Relaxed structures: MgCd2Hg2Se5

Biaxial strain was applied to MgCd2Hg2Se5 in the (001) plane. Positive strain is tensile. Indices refer to the conventional cell of the ordered crystal (I-4m2). The atoms and the rest of the lattice relaxed, so that the only stress is the imposed one.

MgCd2Hg2Se5 (I-4m2), relaxed in HSE06 (VASP):
{"group": "I-4m2", "cell": {"a": 4.334, "c": 30.522}, "sites": [["Cd", "4e", 0, 0, 0.4031], ["Hg", "4e", 0, 0, 0.1988], ["Mg", "2a", 0, 0, 0], ["Se", "2c", 0, 0.5, 0.25], ["Se", "4f", 0, 0.5, 0.0462], ["Se", "4f", 0, 0.5, 0.6475]]}

MgCd2Hg2Se5 (I-4m2), relaxed in PBEsol (VASP):
{"group": "I-4m2", "cell": {"a": 4.313, "c": 30.22}, "sites": [["Cd", "4e", 0, 0, 0.4029], ["Hg", "4e", 0, 0, 0.1987], ["Mg", "2a", 0, 0, 0], ["Se", "2c", 0, 0.5, 0.25], ["Se", "4f", 0, 0.5, 0.0466], ["Se", "4f", 0, 0.5, 0.6474]]}

MgCd2Hg2Se5 (I-4m2), -0.8% biaxial strain in the (001) plane, relaxed in HSE06 (VASP):
{"group": "I-4m2", "cell": {"a": 4.299, "c": 30.866}, "sites": [["Cd", "4e", 0, 0, 0.403], ["Hg", "4e", 0, 0, 0.1988], ["Mg", "2a", 0, 0, 0], ["Se", "2c", 0, 0.5, 0.25], ["Se", "4f", 0, 0.5, 0.0462], ["Se", "4f", 0, 0.5, 0.6475]]}

MgCd2Hg2Se5 (I-4m2), -0.8% biaxial strain in the (001) plane, relaxed in PBEsol (VASP):
{"group": "I-4m2", "cell": {"a": 4.279, "c": 30.582}, "sites": [["Cd", "4e", 0, 0, 0.4028], ["Hg", "4e", 0, 0, 0.1987], ["Mg", "2a", 0, 0, 0], ["Se", "2c", 0, 0.5, 0.25], ["Se", "4f", 0, 0.5, 0.0467], ["Se", "4f", 0, 0.5, 0.6474]]}

MgCd2Hg2Se5 (I-4m2), -0.8% biaxial strain in the (001) plane, relaxed in r2SCAN (VASP):
{"group": "I-4m2", "cell": {"a": 4.301, "c": 30.839}, "sites": [["Cd", "4e", 0, 0, 0.4033], ["Hg", "4e", 0, 0, 0.1986], ["Mg", "2a", 0, 0, 0], ["Se", "2c", 0, 0.5, 0.25], ["Se", "4f", 0, 0.5, 0.046], ["Se", "4f", 0, 0.5, 0.647]]}

MgCd2Hg2Se5 (I-4m2), +0.8% biaxial strain in the (001) plane, relaxed in HSE06 (VASP):
{"group": "I-4m2", "cell": {"a": 4.369, "c": 30.177}, "sites": [["Cd", "4e", 0, 0, 0.4031], ["Hg", "4e", 0, 0, 0.1987], ["Mg", "2a", 0, 0, 0], ["Se", "2c", 0, 0.5, 0.25], ["Se", "4f", 0, 0.5, 0.0461], ["Se", "4f", 0, 0.5, 0.6474]]}

MgCd2Hg2Se5 (I-4m2), +0.8% biaxial strain in the (001) plane, relaxed in PBEsol (VASP):
{"group": "I-4m2", "cell": {"a": 4.348, "c": 29.852}, "sites": [["Cd", "4e", 0, 0, 0.403], ["Hg", "4e", 0, 0, 0.1987], ["Mg", "2a", 0, 0, 0], ["Se", "2c", 0, 0.5, 0.25], ["Se", "4f", 0, 0.5, 0.0465], ["Se", "4f", 0, 0.5, 0.6473]]}

MgCd2Hg2Se5 (I-4m2), +0.8% biaxial strain in the (001) plane, relaxed in r2SCAN (VASP):
{"group": "I-4m2", "cell": {"a": 4.37, "c": 30.108}, "sites": [["Cd", "4e", 0, 0, 0.4034], ["Hg", "4e", 0, 0, 0.1986], ["Mg", "2a", 0, 0, 0], ["Se", "2c", 0, 0.5, 0.25], ["Se", "4f", 0, 0.5, 0.0458], ["Se", "4f", 0, 0.5, 0.6469]]}

MgCd2Hg2Se5 (I-4m2), +1.6% biaxial strain in the (001) plane, relaxed in HSE06 (VASP):
{"group": "I-4m2", "cell": {"a": 4.403, "c": 29.819}, "sites": [["Cd", "4e", 0, 0, 0.4032], ["Hg", "4e", 0, 0, 0.1987], ["Mg", "2a", 0, 0, 0], ["Se", "2c", 0, 0.5, 0.25], ["Se", "4f", 0, 0.5, 0.046], ["Se", "4f", 0, 0.5, 0.6474]]}

MgCd2Hg2Se5 (I-4m2), +1.6% biaxial strain in the (001) plane, relaxed in PBEsol (VASP):
{"group": "I-4m2", "cell": {"a": 4.382, "c": 29.477}, "sites": [["Cd", "4e", 0, 0, 0.4031], ["Hg", "4e", 0, 0, 0.1987], ["Mg", "2a", 0, 0, 0], ["Se", "2c", 0, 0.5, 0.25], ["Se", "4f", 0, 0.5, 0.0464], ["Se", "4f", 0, 0.5, 0.6472]]}

MgCd2Hg2Se5 (I-4m2), +1.6% biaxial strain in the (001) plane, relaxed in r2SCAN (VASP):
{"group": "I-4m2", "cell": {"a": 4.405, "c": 29.731}, "sites": [["Cd", "4e", 0, 0, 0.4035], ["Hg", "4e", 0, 0, 0.1985], ["Mg", "2a", 0, 0, 0], ["Se", "2c", 0, 0.5, 0.25], ["Se", "4f", 0, 0.5, 0.0457], ["Se", "4f", 0, 0.5, 0.6469]]}

MgCd2Hg2Se5 (I-4m2), +1.6% biaxial strain in the (001) plane, other dimensions held, relaxed in HSE06 (VASP):
{"group": "I-4m2", "cell": {"a": 4.403, "c": 30.521}, "sites": [["Cd", "4e", 0, 0, 0.4029], ["Hg", "4e", 0, 0, 0.1988], ["Mg", "2a", 0, 0, 0], ["Se", "2c", 0, 0.5, 0.25], ["Se", "4f", 0, 0.5, 0.0463], ["Se", "4f", 0, 0.5, 0.6476]]}

MgCd2Hg2Se5 (I-4m2), +1.6% biaxial strain in the (001) plane, other dimensions held, relaxed in PBEsol (VASP):
{"group": "I-4m2", "cell": {"a": 4.382, "c": 30.22}, "sites": [["Cd", "4e", 0, 0, 0.4028], ["Hg", "4e", 0, 0, 0.1988], ["Mg", "2a", 0, 0, 0], ["Se", "2c", 0, 0.5, 0.25], ["Se", "4f", 0, 0.5, 0.0468], ["Se", "4f", 0, 0.5, 0.6475]]}

MgCd2Hg2Se5 (I-4m2), +1.6% biaxial strain in the (001) plane, other dimensions held, relaxed in r2SCAN (VASP):
{"group": "I-4m2", "cell": {"a": 4.405, "c": 30.478}, "sites": [["Cd", "4e", 0, 0, 0.4033], ["Hg", "4e", 0, 0, 0.1986], ["Mg", "2a", 0, 0, 0], ["Se", "2c", 0, 0.5, 0.25], ["Se", "4f", 0, 0.5, 0.046], ["Se", "4f", 0, 0.5, 0.647]]}
